Relaxed structures: C2/c LiTa3O8(110) on P-4m2 AlInAs2(100) [zincblende (110)]

2 cells of LiTa3O8(110) on 3 of AlInAs2(100), with [1-10] along [011]; the film is strained by +1.1% and −2.9% in the plane and +0.8% along its normal. The learned potential PET-MAD placed the film on the substrate, for up to three pairs of terminations. DFT then relaxed up to 6 Å on each side of the interface, with the rest of the substrate held and the rest of the film rigid, and the same atoms of each slab alone.

The interface (18 Al, 36 As, 18 In, 12 Li, 96 O and 36 Ta atoms), relaxed in r2SCAN+rVV10:
216
Lattice="4.1398 5.8982 0 -8.2796 5.8982 0 0 0 61.44" pbc="T T F"
As -2.072 4.077 6.886
As 2.068 4.076 6.886
As -2.072 9.975 6.886
In -4.142 5.458 7.541
In -0.002 5.458 7.541
In -4.142 11.356 7.541
As 0.001 1.599 9.132
Al -2.068 2.947 9.068
As -4.139 7.498 9.132
As 0.001 7.498 9.132
Al -6.208 8.846 9.068
Al -2.068 8.846 9.068
As -2.066 4.267 11.19
As 2.074 4.267 11.19
In -4.136 5.884 11.228
In 0.004 5.884 11.228
As -2.066 10.165 11.19
In -4.136 11.782 11.228
As 0 1.601 13.273
Al -2.07 2.949 13.273
Al 2.07 2.949 13.273
As -4.14 7.499 13.273
As 0 7.499 13.273
Al -2.07 8.847 13.273
In 0 0 15.343
As -2.07 4.297 15.343
As 2.07 4.297 15.343
In -4.14 5.898 15.343
In 0 5.898 15.343
As -2.07 10.195 15.343
As 0 1.601 17.413
Al -2.07 2.949 17.413
Al 2.07 2.949 17.413
As -4.14 7.499 17.413
As 0 7.499 17.413
Al -2.07 8.847 17.413
In 0 0 19.483
As -2.07 4.297 19.483
As 2.07 4.297 19.483
In -4.14 5.898 19.483
In 0 5.898 19.483
As -2.07 10.195 19.483
As 0 1.601 21.553
Al -2.07 2.949 21.553
Al 2.07 2.949 21.553
As -4.14 7.499 21.553
As 0 7.499 21.553
Al -2.07 8.847 21.553
In 0 0 23.623
As -2.07 4.297 23.623
As 2.07 4.297 23.623
In -4.14 5.898 23.623
In 0 5.898 23.623
As -2.07 10.195 23.623
Al -6.107 8.824 25.643
As 0.095 1.588 25.716
Al -1.962 2.959 25.674
As -4.017 7.498 25.729
As 0.102 7.503 25.73
Al -1.957 8.881 25.724
As 2.261 4.324 27.623
As -1.843 4.371 27.718
As -6.016 4.411 27.773
In -8.118 5.954 27.866
In -3.919 5.95 27.863
In 0.239 5.985 27.897
Al -1.818 2.625 29.399
Al -6.11 8.886 29.657
Al -1.797 8.947 29.802
As -3.825 7.567 29.929
As 0.214 1.495 30.069
As 0.237 7.509 30.072
O 1.87 4.399 30.755
O -2.01 9.276 31.581
O -1.579 5.637 32.186
Ta -2.397 7.379 32.279
O -5.654 8.346 32.313
Ta 1.887 4.153 32.547
Li -4.496 4.01 32.665
Li 0.015 1.273 32.758
O 0.095 3.336 32.839
O -3.993 6.286 32.869
O -4.681 10.895 32.983
O -0.647 7.876 33.144
O 0.83 5.658 33.547
O -2.581 3.382 33.558
Ta -1.084 4.567 33.718
O -6.721 6.291 33.672
O -3.351 8.504 33.72
Ta -5.159 7.337 33.909
Ta 0.912 7.528 34.084
Ta -3.205 10.402 34.087
O -1.338 1.23 34.703
O -5.473 4.179 34.696
O -6.006 9.106 34.706
O -1.894 6.094 34.772
O -0.325 3.96 35.478
O -4.54 6.818 35.653
O -3.96 10.786 35.74
O 0.189 7.851 35.773
Ta 1.338 3.576 36.364
Ta -2.756 6.518 36.401
Ta -0.735 0.763 36.461
O 0.914 1.644 36.533
Ta -4.857 3.72 36.479
O -3.209 4.572 36.577
O 1.619 5.526 36.627
O -2.518 8.471 36.619
O -1.834 1.931 37.442
O -5.974 4.88 37.442
O -1.124 6.064 37.373
O -5.263 9.014 37.373
Li -1.566 3.928 37.709
Li -5.706 6.877 37.709
Ta 0.553 6.933 37.778
Ta -3.587 9.883 37.778
O 3.852 5.625 38.177
O -0.287 8.574 38.177
O 0.45 3.668 38.262
O -3.689 6.617 38.262
O 0.983 6.306 39.474
O -3.157 9.255 39.474
O -2.419 4.347 39.56
O -6.559 7.296 39.56
Ta 0.882 3.039 39.959
Ta -3.258 5.988 39.959
Li 3.002 6.041 40.029
Li -1.138 8.99 40.029
O -0.872 2.143 40.296
O -5.011 5.092 40.296
O 2.557 3.908 40.364
O -1.583 6.857 40.364
O -0.179 4.453 41.087
O -4.318 7.402 41.087
O 0.515 8.303 41.175
O -3.625 11.252 41.175
Ta -2.002 3.331 41.278
Ta -6.142 6.28 41.278
Ta 0.066 6.382 41.307
Ta -4.074 9.331 41.307
O 1.278 2.118 42.008
O -2.861 5.067 42.008
O 1.848 6.03 42.081
O -2.292 8.979 42.081
O -1.307 2.802 42.983
O -5.447 5.751 42.983
O -0.737 6.715 43.058
O -4.877 9.665 43.058
Ta 0.477 2.451 43.758
Ta -3.663 5.4 43.758
Ta 2.543 5.502 43.787
Ta -1.597 8.451 43.787
O 0.026 0.53 43.89
O -4.114 3.479 43.89
O 0.718 4.382 43.978
O -3.421 7.331 43.978
O -2.016 4.926 44.702
O -6.156 7.875 44.702
O 1.413 6.69 44.771
O -2.727 9.639 44.771
Li -2.459 2.789 45.038
Li -6.598 5.739 45.038
Ta -0.34 5.795 45.106
Ta -4.48 8.744 45.106
O 2.96 4.487 45.505
O -1.18 7.436 45.505
O -0.442 2.529 45.591
O -4.582 5.478 45.591
O 0.09 5.167 46.803
O -4.049 8.116 46.803
O -3.312 3.208 46.889
O -7.452 6.157 46.889
Ta -0.011 1.9 47.288
Ta -4.151 4.849 47.288
Li 2.109 4.902 47.358
Li -2.031 7.851 47.358
O 2.376 6.903 47.625
O -1.764 9.852 47.625
O 1.664 2.77 47.692
O -2.476 5.719 47.692
O -1.078 3.295 48.458
O -5.218 6.244 48.458
O -0.393 7.198 48.52
O -4.533 10.147 48.52
Ta -2.882 2.157 48.578
Ta -7.022 5.106 48.578
Ta -0.849 5.259 48.727
Ta -4.989 8.208 48.727
O 0.399 0.994 49.282
O -3.741 3.943 49.282
O 0.865 4.926 49.53
O -3.275 7.875 49.53
O -1.774 5.666 50.346
O -5.914 8.615 50.346
O -2.28 1.708 50.374
O -6.42 4.657 50.374
Ta -0.367 1.373 50.926
Ta -4.507 4.322 50.926
Ta 1.527 4.39 51.321
Ta -2.613 7.339 51.321
O 3.075 5.507 51.387
O -1.065 8.457 51.387
O -0.322 3.217 51.458
O -4.461 6.167 51.458
Li 0.572 7.535 51.969
Li -3.568 10.484 51.969
O -3.112 3.805 52.095
O -7.252 6.754 52.095
O 0.381 5.58 52.239
O -3.759 8.529 52.239
Ta -1.366 4.604 52.666
Ta -5.506 7.553 52.666
O 2 3.395 52.873
O -2.14 6.345 52.873
O -1.181 3.921 54.231
O -5.32 6.87 54.231

The strained slab of C2/c LiTa3O8(110) alone (12 Li, 96 O and 36 Ta atoms), relaxed in r2SCAN+rVV10:
144
Lattice="4.1398 5.8982 0 -8.2796 5.8982 0 0 0 38.4" pbc="T T F"
O 2.016 5.162 7.507
O -2.111 8.102 7.502
O -1.095 5.702 8.859
O -5.236 8.652 8.857
Ta 2.247 4.484 9.065
Ta -1.891 7.431 9.064
O 0.503 3.515 9.514
O -3.637 6.465 9.512
O -0.148 8.251 9.628
O -4.289 11.201 9.628
Li 0.312 1.554 9.727
Li -3.827 4.503 9.729
O 1.208 5.886 10.277
O -2.932 8.836 10.273
O -2.194 3.608 10.352
Ta -0.641 4.71 10.429
O -6.333 6.557 10.351
Ta -4.781 7.661 10.427
Ta 1.255 7.734 10.788
Ta -2.885 10.684 10.787
O -0.975 1.499 11.361
O -5.115 4.448 11.361
O -1.48 6.378 11.391
O -5.62 9.327 11.391
O 0.024 4.176 12.212
O -4.115 7.126 12.21
O 0.498 8.098 12.438
O -3.641 11.047 12.437
Ta 1.734 3.824 13.021
Ta -2.406 6.773 13.021
Ta -0.374 1.031 13.149
Ta -4.514 3.98 13.149
O 1.28 1.89 13.211
O -2.86 4.839 13.211
O 1.973 5.791 13.28
O -2.167 8.74 13.28
O -0.771 6.325 14.041
O -4.91 9.274 14.041
O -1.481 2.191 14.11
O -5.621 5.14 14.11
Li -1.213 4.189 14.376
Li -5.353 7.138 14.376
Ta 0.906 7.194 14.445
Ta -3.234 10.143 14.445
O -4.074 2.937 14.844
O -8.214 5.886 14.844
O 0.804 3.928 14.93
O -3.336 6.877 14.93
O 1.336 6.566 16.142
O -2.804 9.515 16.142
O -2.066 4.607 16.228
O -6.206 7.556 16.228
Ta 1.235 3.299 16.627
Ta -2.905 6.248 16.627
Li 3.355 6.301 16.697
Li -0.785 9.25 16.697
O -0.518 2.404 16.964
O 2.91 4.169 17.031
O -4.658 5.353 16.964
O -1.23 7.118 17.031
O -3.272 2.665 17.843
O 0.174 4.713 17.754
O -7.412 5.614 17.843
O -3.965 7.662 17.754
Ta -1.649 3.592 17.946
Ta -5.789 6.541 17.946
Ta 0.419 6.642 17.975
Ta -3.721 9.591 17.975
O 1.631 2.379 18.676
O -2.508 5.328 18.676
O 2.201 6.291 18.749
O -1.938 9.24 18.749
O -0.954 3.062 19.651
O -5.094 6.011 19.651
O -0.384 6.976 19.726
O -4.523 9.925 19.726
Ta 0.83 2.712 20.426
Ta -3.31 5.661 20.426
Ta 2.896 5.762 20.454
Ta -1.244 8.711 20.454
O 0.379 0.79 20.558
O -3.761 3.74 20.558
O 1.072 4.642 20.646
O -3.068 7.591 20.646
O -1.663 5.186 21.37
O 1.766 6.951 21.438
O -5.803 8.136 21.37
O -2.374 9.9 21.438
Li -2.106 3.05 21.705
Li -6.245 5.999 21.705
Ta 0.013 6.055 21.774
Ta -4.127 9.004 21.774
O 3.313 4.747 22.173
O -0.827 7.696 22.173
O -0.089 2.789 22.259
O -4.229 5.739 22.259
O 0.443 5.428 23.471
O -3.696 8.377 23.471
O -2.959 3.469 23.557
O -7.098 6.418 23.557
Ta 0.342 2.161 23.956
Ta -3.798 5.11 23.956
Li 2.462 5.163 24.026
Li -1.678 8.112 24.026
O -1.411 1.265 24.293
O -5.551 4.214 24.293
O 2.017 3.03 24.36
O -2.123 5.979 24.36
O -0.725 3.556 25.126
O -4.865 6.505 25.126
Ta -2.529 2.417 25.245
Ta -6.669 5.366 25.245
O -0.04 7.458 25.188
O -4.18 10.407 25.188
Ta -0.496 5.519 25.395
Ta -4.636 8.468 25.395
O 0.752 1.255 25.95
O -3.388 4.204 25.95
O 1.218 5.186 26.197
O -2.922 8.135 26.197
O -1.927 1.969 27.042
O -6.067 4.918 27.042
O -1.421 5.926 27.013
O -5.561 8.876 27.013
Ta -0.014 1.633 27.594
Ta -4.154 4.582 27.594
Ta 1.88 4.651 27.989
Ta -2.26 7.6 27.989
O 0.032 3.478 28.125
O 3.428 5.768 28.055
O -4.108 6.427 28.125
O -0.712 8.717 28.055
Li 0.925 7.795 28.637
Li -3.215 10.745 28.637
O -2.759 4.065 28.763
O -6.899 7.014 28.763
O 0.734 5.84 28.907
O -3.405 8.79 28.907
Ta -1.013 4.864 29.333
Ta -5.153 7.813 29.333
O 2.353 3.656 29.541
O -1.787 6.605 29.541
O -0.827 4.181 30.899
O -4.967 7.13 30.899

The interface (18 Al, 36 As, 18 In, 12 Li, 96 O and 36 Ta atoms), relaxed in r2SCAN+rVV10:
216
Lattice="4.1398 5.8982 0 -8.2796 5.8982 0 0 0 61.44" pbc="T T F"
As -2.072 4.077 6.649
As 2.068 4.076 6.649
As -2.072 9.975 6.649
In -4.142 5.458 7.303
In -0.002 5.458 7.303
In -4.142 11.356 7.303
Al -2.068 2.947 8.83
Al -6.208 8.846 8.83
Al -2.068 8.846 8.83
As 0.001 1.599 8.895
As -4.139 7.498 8.895
As 0.001 7.498 8.895
As -2.066 4.267 10.952
As 2.074 4.267 10.952
In -4.136 5.884 10.991
In 0.004 5.884 10.991
As -2.066 10.165 10.952
In -4.136 11.782 10.991
As 0 1.601 13.036
Al -2.07 2.949 13.036
Al 2.07 2.949 13.036
As -4.14 7.499 13.036
As 0 7.499 13.036
Al -2.07 8.847 13.036
In 0 0 15.106
As -2.07 4.297 15.106
As 2.07 4.297 15.106
In -4.14 5.898 15.106
In 0 5.898 15.106
As -2.07 10.195 15.106
As 0 1.601 17.176
Al -2.07 2.949 17.176
Al 2.07 2.949 17.176
As -4.14 7.499 17.176
As 0 7.499 17.176
Al -2.07 8.847 17.176
In 0 0 19.246
As -2.07 4.297 19.246
As 2.07 4.297 19.246
In -4.14 5.898 19.246
In 0 5.898 19.246
As -2.07 10.195 19.246
As 0 1.601 21.316
Al -2.07 2.949 21.316
Al 2.07 2.949 21.316
As -4.14 7.499 21.316
As 0 7.499 21.316
Al -2.07 8.847 21.316
In 0 0 23.385
As -2.07 4.297 23.385
As 2.07 4.297 23.385
In -4.14 5.898 23.385
In 0 5.898 23.385
As -2.07 10.195 23.385
Al -2.081 2.942 25.42
Al -6.193 8.838 25.419
As 0.005 1.598 25.462
As -4.149 7.456 25.5
As -0.012 7.487 25.469
Al -2.09 8.85 25.49
As -2.111 4.359 27.448
As 2.106 4.36 27.442
In -8.208 5.922 27.569
In -0.005 5.915 27.584
As -2.091 10.112 27.634
In -4.227 5.919 27.66
Al -2.118 2.525 29.021
Al -6.131 8.495 29.097
Al -2.135 8.543 29.615
As 0.027 1.628 29.7
As 0.016 7.295 29.803
As -4.233 7.254 29.936
Li -4.279 11.504 31.236
O -2.023 9.264 31.291
Li -4.103 3.599 31.528
O 2.198 5.695 31.599
O -3.102 2.46 32.724
O -7.294 5.464 32.752
Ta 1.786 6.593 33.063
Ta -2.365 9.688 33.073
O -4.686 4.528 33.288
O -0.627 1.637 33.428
O -4.084 8.914 33.469
O 0.036 5.925 33.552
O -1.353 8.199 34.147
O -2.115 4.603 34.277
O 2.83 5.266 34.293
O -6.221 7.558 34.255
Ta -3.562 3.44 34.395
Ta -7.749 6.493 34.42
Ta -1.414 6.325 34.691
Ta -5.521 9.27 34.69
O -2.694 10.623 35.204
O -3.245 6.749 35.347
O 1.406 7.687 35.274
O 0.93 3.779 35.352
O -4.283 4.013 36.102
O -0.103 1.093 36.171
O -0.617 6.02 36.346
O -4.735 8.968 36.343
Ta -5.997 4.391 36.939
Ta -1.849 1.443 36.972
O -1.399 3.37 37.121
Ta 0.261 4.242 37.051
O -5.543 6.308 37.114
Ta -3.884 7.186 37.059
O 2.062 5.399 37.235
O -2.079 8.347 37.227
O 1.371 3.083 38.028
O -2.769 6.032 38.028
O 0.66 7.796 37.959
O -3.48 10.745 37.959
Li -3.037 4.034 38.295
Li -7.177 6.983 38.295
Ta -1.016 6.927 38.363
Ta -5.156 9.876 38.363
O -0.914 1.346 38.848
O -5.054 4.295 38.848
O -0.176 5.286 38.763
O -4.316 8.235 38.763
O -2.184 3.615 40.146
O 2.693 4.606 40.06
O -6.324 6.565 40.146
O -1.446 7.555 40.06
Ta -1.345 1.974 40.545
Ta -5.485 4.923 40.545
Li 0.674 4.871 40.615
Li -3.465 7.82 40.615
O 0.408 2.87 40.882
O -3.732 5.819 40.882
O 1.119 7.003 40.95
O -3.02 9.952 40.95
O -0.285 0.56 41.673
O -4.425 3.51 41.673
O -0.978 5.558 41.761
O -5.118 8.507 41.761
Ta -2.601 4.631 41.864
Ta -0.529 7.479 41.893
Ta -6.741 7.58 41.864
Ta -4.669 10.428 41.893
O -1.742 2.895 42.594
O -5.882 5.844 42.594
O 1.828 4.881 42.667
O -2.312 7.83 42.667
O 0.844 2.211 43.569
O -3.296 5.161 43.569
O 0.273 7.145 43.644
O -3.867 10.094 43.644
Ta -0.94 2.562 44.344
Ta -5.08 5.511 44.344
Ta 1.133 5.41 44.373
Ta -3.006 8.359 44.373
O -0.489 4.483 44.476
O -4.629 7.432 44.476
O 2.958 6.53 44.564
O -1.182 9.479 44.564
O -2.587 3.036 45.288
O -6.727 5.986 45.288
O 2.263 4.221 45.357
O -1.876 7.17 45.357
Li -2.145 5.173 45.623
Li -6.284 8.122 45.623
Ta -0.124 8.066 45.692
Ta -4.263 11.015 45.692
O 0.717 6.425 46.091
O -3.423 9.374 46.091
O -0.021 2.484 46.177
O -4.161 5.433 46.177
O 3.586 5.744 47.389
O -0.554 8.693 47.389
O -1.291 4.754 47.475
O -5.431 7.703 47.475
Ta -0.453 3.113 47.874
Li 1.567 6.009 47.944
Ta -4.592 6.062 47.874
Li -2.573 8.958 47.944
O 1.301 4.009 48.211
O -2.839 6.958 48.211
O -2.128 2.244 48.278
O -6.268 5.193 48.278
O 0.607 1.698 49.014
O -3.533 4.647 49.014
O -0.057 6.682 49.108
O -4.197 9.632 49.108
Ta -1.713 5.812 49.178
Ta -5.853 8.761 49.178
Ta -3.737 2.709 49.293
Ta -7.877 5.658 49.293
O -0.875 4.023 49.88
O -5.014 6.972 49.88
O 2.809 5.992 50.124
O -1.33 8.941 50.124
O 1.766 3.299 50.886
O -2.374 6.248 50.886
O -2.87 2.336 50.992
O -7.01 5.285 50.992
Ta -0.076 3.706 51.533
Ta -4.215 6.655 51.533
Ta 2.123 6.546 51.842
Ta -2.016 9.495 51.842
O -0.124 1.833 52.024
O -4.264 4.782 52.024
O 0.646 5.418 51.968
O -3.494 8.367 51.968
O -1.471 4.098 52.754
O -5.611 7.047 52.754
O 3.242 5.515 52.957
O -0.897 8.464 52.957
Ta -3.229 3.396 53.203
Ta -7.368 6.345 53.203
O 1.655 7.553 53.522
O -2.484 10.503 53.522
Li 2.794 6.728 54.715
Li -1.346 9.677 54.715
O 0.497 1.064 54.811
O -3.643 4.013 54.811

The strained slab of C2/c LiTa3O8(110) alone (12 Li, 96 O and 36 Ta atoms), relaxed in r2SCAN+rVV10:
144
Lattice="4.1398 5.8982 0 -8.2796 5.8982 0 0 0 38.4" pbc="T T F"
O 2.174 6.01 7.515
O -1.966 8.959 7.515
Li -0.114 0.393 7.592
Li -4.254 3.342 7.592
O -3.128 2.469 8.792
O -7.268 5.418 8.792
Ta 1.757 6.632 9.121
Ta -2.382 9.581 9.121
O -0.57 1.564 9.373
O -4.71 4.513 9.373
O 0.004 5.922 9.562
O -4.136 8.871 9.562
O 2.798 5.241 10.295
O -1.341 8.19 10.295
O -2.116 4.594 10.356
O -6.256 7.543 10.356
Ta -3.597 3.472 10.483
Ta -7.736 6.421 10.483
Ta -1.402 6.311 10.774
Ta -5.541 9.261 10.774
O 1.407 7.683 11.325
O -2.732 10.632 11.325
O 0.903 3.777 11.428
O -3.237 6.726 11.428
O -0.14 1.076 12.198
O -4.28 4.026 12.198
O -0.605 6.01 12.427
O -4.745 8.959 12.427
Ta -1.865 1.436 13.036
Ta -6.005 4.385 13.036
Ta 0.252 4.229 13.135
Ta -3.887 7.178 13.135
O -1.408 3.356 13.203
O -5.548 6.305 13.203
O 2.057 5.388 13.308
O -2.083 8.338 13.308
O 0.654 7.786 14.04
O -3.486 10.735 14.04
O 1.364 3.072 14.109
O -2.776 6.022 14.109
Li -3.044 4.024 14.376
Ta -1.023 6.917 14.444
Li -7.184 6.973 14.376
Ta -5.163 9.866 14.444
O -0.182 5.276 14.844
O -4.322 8.225 14.844
O -0.92 1.335 14.929
O -5.06 4.285 14.929
O 2.687 4.595 16.141
O -1.453 7.545 16.141
O -2.191 3.605 16.227
O -6.33 6.554 16.227
Ta -1.352 1.964 16.626
Ta -5.492 4.913 16.626
Li 0.668 4.86 16.696
Li -3.472 7.809 16.696
O 0.402 2.86 16.963
O -3.738 5.809 16.963
O 1.113 6.993 17.031
O -3.027 9.942 17.031
O -0.291 0.55 17.754
O -4.431 3.499 17.754
O -0.985 5.548 17.842
O -5.125 8.497 17.842
Ta -2.607 4.621 17.945
Ta -6.747 7.57 17.945
Ta -0.536 7.468 17.974
Ta -4.676 10.417 17.974
O -1.748 2.885 18.675
O 1.821 4.871 18.749
O -5.888 5.834 18.675
O -2.318 7.82 18.749
O 0.837 2.201 19.65
O -3.303 5.15 19.65
O 0.267 7.135 19.725
O -3.873 10.084 19.725
Ta -0.947 2.552 20.425
Ta -5.086 5.501 20.425
Ta 1.127 5.4 20.454
Ta -3.013 8.349 20.454
O -0.496 4.473 20.557
O 2.951 6.519 20.645
O -4.636 7.422 20.557
O -1.188 9.469 20.645
O -2.593 3.026 21.369
O 2.257 4.211 21.438
O -6.733 5.975 21.369
O -1.883 7.16 21.438
Li -2.151 5.163 21.704
Li -6.291 8.112 21.704
Ta -0.13 8.056 21.773
Ta -4.27 11.005 21.773
O 0.71 6.415 22.172
O -3.429 9.364 22.172
O -0.028 2.474 22.258
O -4.168 5.423 22.258
O 3.579 5.734 23.47
O -0.56 8.683 23.47
O -1.298 4.744 23.556
O -5.438 7.693 23.556
Ta -0.459 3.103 23.955
Li 1.561 5.999 24.025
Ta -4.599 6.052 23.955
Li -2.579 8.948 24.025
O 1.294 3.998 24.292
O -2.845 6.947 24.292
O -2.134 2.233 24.359
O -6.274 5.183 24.359
O 0.601 1.688 25.095
O -3.539 4.637 25.095
O -0.064 6.672 25.189
O -4.204 9.621 25.189
Ta -1.719 5.802 25.259
Ta -5.859 8.751 25.259
Ta -3.744 2.699 25.374
Ta -7.884 5.648 25.374
O -0.881 4.013 25.961
O -5.021 6.962 25.961
O 2.803 5.982 26.205
O -1.337 8.931 26.205
O 1.76 3.288 26.968
O -2.38 6.237 26.968
O -2.877 2.326 27.073
O -7.017 5.275 27.073
Ta -0.082 3.696 27.614
Ta -4.222 6.645 27.614
Ta 2.117 6.536 27.923
Ta -2.023 9.485 27.923
O 0.639 5.407 28.049
O -3.501 8.357 28.049
O -0.131 1.823 28.105
O -4.271 4.772 28.105
O -1.477 4.088 28.835
O -5.617 7.037 28.835
O 3.236 5.505 29.038
O -0.904 8.454 29.038
Ta -3.235 3.386 29.285
Ta -7.375 6.335 29.285
O 1.649 7.543 29.603
O -2.491 10.492 29.603
Li 2.788 6.718 30.796
Li -1.352 9.667 30.796
O 0.491 1.053 30.892
O -3.649 4.003 30.892

The interface (18 Al, 36 As, 18 In, 12 Li, 96 O and 36 Ta atoms), relaxed in r2SCAN+rVV10:
216
Lattice="4.1398 5.8982 0 -8.2796 5.8982 0 0 0 61.44" pbc="T T F"
As -0.004 1.471 6.704
As -4.144 7.369 6.704
As -0.004 7.369 6.704
Al -2.074 2.555 7.446
Al -6.213 8.454 7.446
Al -2.074 8.454 7.446
In 0.002 0.035 8.935
In -4.138 5.933 8.935
In 0.002 5.933 8.935
As -2.07 4.321 9.114
As 2.07 4.321 9.114
As -2.069 10.219 9.114
As 0 1.577 11.101
As -4.14 7.475 11.101
As 0 7.475 11.101
Al -2.07 2.933 11.156
Al -6.21 8.831 11.156
Al -2.07 8.831 11.156
In 0 0 13.199
As -2.07 4.297 13.199
As 2.07 4.297 13.199
In -4.14 5.898 13.199
In 0 5.898 13.199
As -2.07 10.195 13.199
As 0 1.601 15.269
Al -2.07 2.949 15.269
Al 2.07 2.949 15.269
As -4.14 7.499 15.269
As 0 7.499 15.269
Al -2.07 8.847 15.269
In 0 0 17.339
As -2.07 4.297 17.339
As 2.07 4.297 17.339
In -4.14 5.898 17.339
In 0 5.898 17.339
As -2.07 10.195 17.339
As 0 1.601 19.409
Al -2.07 2.949 19.409
Al 2.07 2.949 19.409
As -4.14 7.499 19.409
As 0 7.499 19.409
Al -2.07 8.847 19.409
In 0 0 21.478
As -2.07 4.297 21.478
As 2.07 4.297 21.478
In -4.14 5.898 21.478
In 0 5.898 21.478
As -2.07 10.195 21.478
As 0 1.601 23.548
Al -2.07 2.949 23.548
Al 2.07 2.949 23.548
As -4.14 7.499 23.548
As 0 7.499 23.548
Al -2.07 8.847 23.548
As 2.063 4.262 25.616
In -4.128 5.896 25.612
In 0.018 5.886 25.592
In 4.109 5.908 25.633
As -2.082 10.209 25.608
As -2.054 4.282 25.67
As 0.044 7.551 27.614
Al 2.005 2.945 27.715
As -4.136 7.557 27.68
Al -2.026 8.88 27.696
As -0.027 1.545 27.772
Al -2.028 2.986 27.821
In -4.143 5.568 29.312
In 0.043 5.766 29.459
In -4.179 11.326 29.451
As 1.955 4.05 29.859
As -2.006 9.978 29.868
As -2.024 4.251 29.993
O 0.015 7.424 31.131
O -4.26 11.446 31.753
Li -1.24 4.37 32.612
O -3.281 8.55 32.707
O 0.84 5.4 32.778
Ta 0.163 7.159 32.855
Ta -4.023 10.291 33.07
O -1.616 6.3 33.274
O -2.243 2.027 33.387
Li -5.951 7.254 33.538
O -5.746 9.256 33.451
O -6.423 5.115 33.598
O -0.873 8.661 33.987
O -0.192 3.389 34.168
O -4.268 6.358 34.153
Ta -2.731 7.495 34.213
O 3.182 5.637 34.342
Ta 1.355 4.471 34.419
Ta -0.885 1.645 34.639
Ta -4.91 4.588 34.637
O -7.251 7.197 35.225
O -3.615 9.153 35.231
O -3.088 4.222 35.27
O 0.551 6.197 35.254
O -2.054 6.973 35.998
O 1.994 3.917 36.17
O -1.612 2.009 36.296
O -5.709 4.942 36.285
Ta -0.382 6.585 36.884
Ta -4.502 9.511 36.895
Ta -2.467 3.778 37.022
Ta -6.62 6.72 36.996
O -0.822 4.653 37.072
O -4.959 7.574 37.063
O -0.135 8.533 37.16
O -4.268 11.47 37.152
O 1.265 6.118 37.902
O -2.875 9.068 37.902
O 0.554 1.984 37.971
O -3.585 4.934 37.971
Li 0.823 3.982 38.238
Li -3.317 6.931 38.238
Ta -1.198 1.089 38.307
Ta -5.338 4.038 38.307
O -2.039 2.73 38.706
O -6.179 5.679 38.706
O -1.301 6.671 38.791
O -5.441 9.62 38.791
O 3.372 6.36 40.004
O -0.768 9.309 40.004
O -0.031 4.401 40.089
O -4.17 7.35 40.089
Ta -0.87 6.042 40.488
Ta -5.009 8.991 40.488
Li -2.889 3.146 40.558
Li -7.029 6.095 40.558
O 1.517 2.197 40.825
O -2.623 5.146 40.825
O 0.806 6.911 40.893
O -3.334 9.86 40.893
O 2.21 4.507 41.616
O -1.93 7.456 41.616
O -1.236 2.458 41.704
O -5.376 5.407 41.704
Ta 0.386 3.385 41.807
Ta -3.754 6.334 41.807
Ta 2.454 6.436 41.836
Ta -1.685 9.385 41.836
O -0.473 5.121 42.537
O -4.613 8.07 42.537
O 0.097 0.186 42.611
O -4.043 3.135 42.611
O 1.081 2.856 43.512
O -3.058 5.805 43.512
O 1.652 6.769 43.587
O -2.488 9.719 43.587
Ta -3.348 2.607 44.316
Ta -1.275 5.454 44.287
Ta -7.488 5.556 44.316
Ta -5.415 8.403 44.287
O -1.725 3.533 44.419
O -5.865 6.482 44.419
O 3.107 4.436 44.507
O -1.033 7.385 44.507
O 0.372 4.98 45.231
O -3.768 7.929 45.231
O -0.338 0.846 45.3
O -4.478 3.795 45.3
Li -0.07 2.843 45.567
Li -4.21 5.793 45.567
Ta 2.049 5.849 45.635
Ta -2.091 8.798 45.635
O 1.208 7.49 46.035
O -2.932 10.439 46.035
O -2.193 5.532 46.12
O -6.333 8.481 46.12
O 2.479 5.221 47.332
O -1.661 8.17 47.332
O -0.923 3.262 47.418
O -5.063 6.211 47.418
Ta -1.762 4.903 47.817
Ta -5.902 7.852 47.817
Li 0.358 7.905 47.887
Li -3.782 10.854 47.887
O 0.624 1.059 48.154
O -3.515 4.008 48.154
O -0.087 5.773 48.221
O -4.227 8.722 48.221
O 1.31 3.349 48.987
O -2.83 6.298 48.987
O 1.995 7.251 49.05
O -2.145 10.201 49.05
Ta -0.494 2.211 49.107
Ta -4.634 5.16 49.107
Ta 1.539 5.313 49.256
Ta -2.6 8.262 49.256
O -1.353 3.997 49.811
O -5.492 6.946 49.811
O 3.253 4.98 50.059
O -0.887 7.929 50.059
O 0.108 1.762 50.903
O -4.031 4.711 50.903
O 0.615 5.72 50.875
O -3.525 8.669 50.875
Ta -2.118 4.376 51.455
Ta -6.258 7.325 51.455
O -2.817 2.612 51.916
O -6.956 5.561 51.916
Ta -0.225 7.393 51.85
Ta -4.364 10.342 51.85
O 2.067 3.271 51.987
O -2.073 6.221 51.987
Li -1.179 1.691 52.498
Li -5.319 4.64 52.498
O -0.723 3.859 52.624
O -4.863 6.808 52.624
O 2.77 5.634 52.768
O -1.37 8.583 52.768
Ta 1.022 4.658 53.195
Ta -3.118 7.607 53.195
O 0.249 6.398 53.402
O -3.891 9.348 53.402
O 1.208 3.975 54.76
O -2.932 6.924 54.76
